Relaxed structures: In0.375Ga0.625As/In0.8125Al0.1875As0.0625P0.9375 on In0.375Ga0.625As(001)

Each layer is strained to the substrate's lattice, and an alloy is one quasirandom cell.

Bulk In0.8125Al0.1875As0.0625P0.9375, strained in its (001) plane (3 Al, 1 As, 13 In and 15 P atoms), relaxed in r2SCAN+rVV10:
32
Lattice="8.2222 0 0 0 8.2222 0 0 0 11.6239" pbc="T T T"
In 0.038 4.149 0.726
In 4.072 4.152 0.712
In 0.036 8.184 0.73
In 4.071 8.176 0.714
P 6.161 4.128 2.142
P 6.168 8.201 2.167
P 2.061 4.22 2.262
P 2.049 8.108 2.286
In 2.073 2.066 3.626
In 6.151 2.068 3.624
Al 2.043 6.147 3.66
In 6.186 6.149 3.66
P 4.011 6.165 4.996
P 4.104 2.054 5.116
P 0.105 6.063 5.083
As 0.011 2.155 5.207
In 4.076 4.15 6.54
In 4.072 8.181 6.538
Al 0.036 4.193 6.575
In 0.037 8.143 6.57
P 6.261 4.137 7.886
P 1.962 4.225 8.003
P 6.157 8.211 7.975
P 2.063 8.117 8.093
In 2.039 2.078 9.418
In 6.185 2.082 9.416
Al 2.043 6.152 9.426
In 6.176 6.151 9.428
P 0.104 6.167 10.806
P 4.005 6.153 10.779
P 0.01 2.056 10.923
P 4.102 2.064 10.895

A superlattice of the two layers (4 Al, 26 As, 15 Ga, 29 In and 22 P atoms), relaxed in r2SCAN:
96
Lattice="8.2222 0 0 0 8.2222 0 0 0 34.8907" pbc="T T T"
Ga 0.016 4.224 0.693
Ga 4.093 4.166 0.673
Ga 4.093 8.16 0.692
In 0.018 8.126 0.764
As 6.158 4.237 2.04
As 2.063 4.212 2.08
As 2.184 8.119 2.212
As 6.041 8.1 2.17
In 2.096 2.095 3.606
In 6.125 2.096 3.553
Ga 2.105 6.121 3.616
Ga 6.117 6.123 3.607
As 8.22 6.16 4.925
As 8.207 2.047 5.089
As 4.114 6.057 5.071
As 4.126 2.164 5.214
Ga 4.114 4.144 6.617
In 8.218 4.146 6.597
In 4.114 8.19 6.614
In 8.218 8.173 6.603
As 2.156 4.127 8.087
As 6.065 4.129 8.093
As 2.054 8.218 8.206
As 6.168 8.217 8.213
Ga 2.09 2.099 9.516
Ga 6.131 2.099 9.518
Ga 2.091 6.135 9.51
Ga 6.131 6.135 9.512
As 8.221 2.179 10.846
As 8.22 6.06 10.806
As 4.113 6.164 10.923
As 4.111 2.063 10.965
Ga 4.113 4.141 12.33
Ga 8.219 4.147 12.313
Ga 4.114 8.195 12.324
In 8.216 8.208 12.278
As 2.053 4.195 13.693
As 6.168 4.186 13.709
As 2.139 8.143 13.756
As 6.08 8.154 13.773
In 2.078 2.072 15.221
Ga 2.071 6.156 15.176
Ga 6.15 6.156 15.181
In 6.142 2.074 15.268
As 0.001 6.169 16.539
As 4.109 6.15 16.573
As 0.022 2.048 16.787
As 4.086 2.055 16.846
In 0.022 4.182 18.249
In 4.089 4.192 18.293
In 0.02 8.143 18.266
In 4.088 8.127 18.301
P 6.176 4.135 19.712
P 6.182 8.185 19.744
P 2.046 4.246 19.795
P 2.036 8.075 19.827
In 2.067 2.064 21.136
In 6.158 2.064 21.179
Al 2.037 6.142 21.225
In 6.194 6.143 21.238
P 4.092 2.051 22.645
P 0.11 6.059 22.649
P 4.008 6.161 22.552
As 0.025 2.155 22.746
In 4.073 4.14 24.084
Al 0.04 4.187 24.124
In 0.04 8.147 24.113
In 4.068 8.185 24.083
P 6.263 4.131 25.425
P 1.96 4.221 25.548
P 6.16 8.211 25.514
P 2.06 8.115 25.638
In 2.033 2.076 26.957
In 6.195 2.079 26.954
Al 2.038 6.149 26.966
In 6.185 6.148 26.967
P 4.006 6.149 28.3
P 4.103 2.064 28.411
P 0.108 6.162 28.362
P 0.013 2.056 28.474
In 4.072 4.146 29.848
In 4.07 8.179 29.843
In 0.045 4.142 29.912
In 0.042 8.186 29.907
P 6.142 4.123 31.294
P 6.147 8.206 31.308
P 2.091 4.206 31.43
P 2.078 8.118 31.443
In 2.114 2.059 32.816
In 6.1 2.063 32.773
Al 2.082 6.151 32.797
In 6.142 6.155 32.792
P 0.1 6.089 34.128
P 4.014 6.168 34.214
As 8.208 2.141 34.3
P 4.117 2.047 34.376
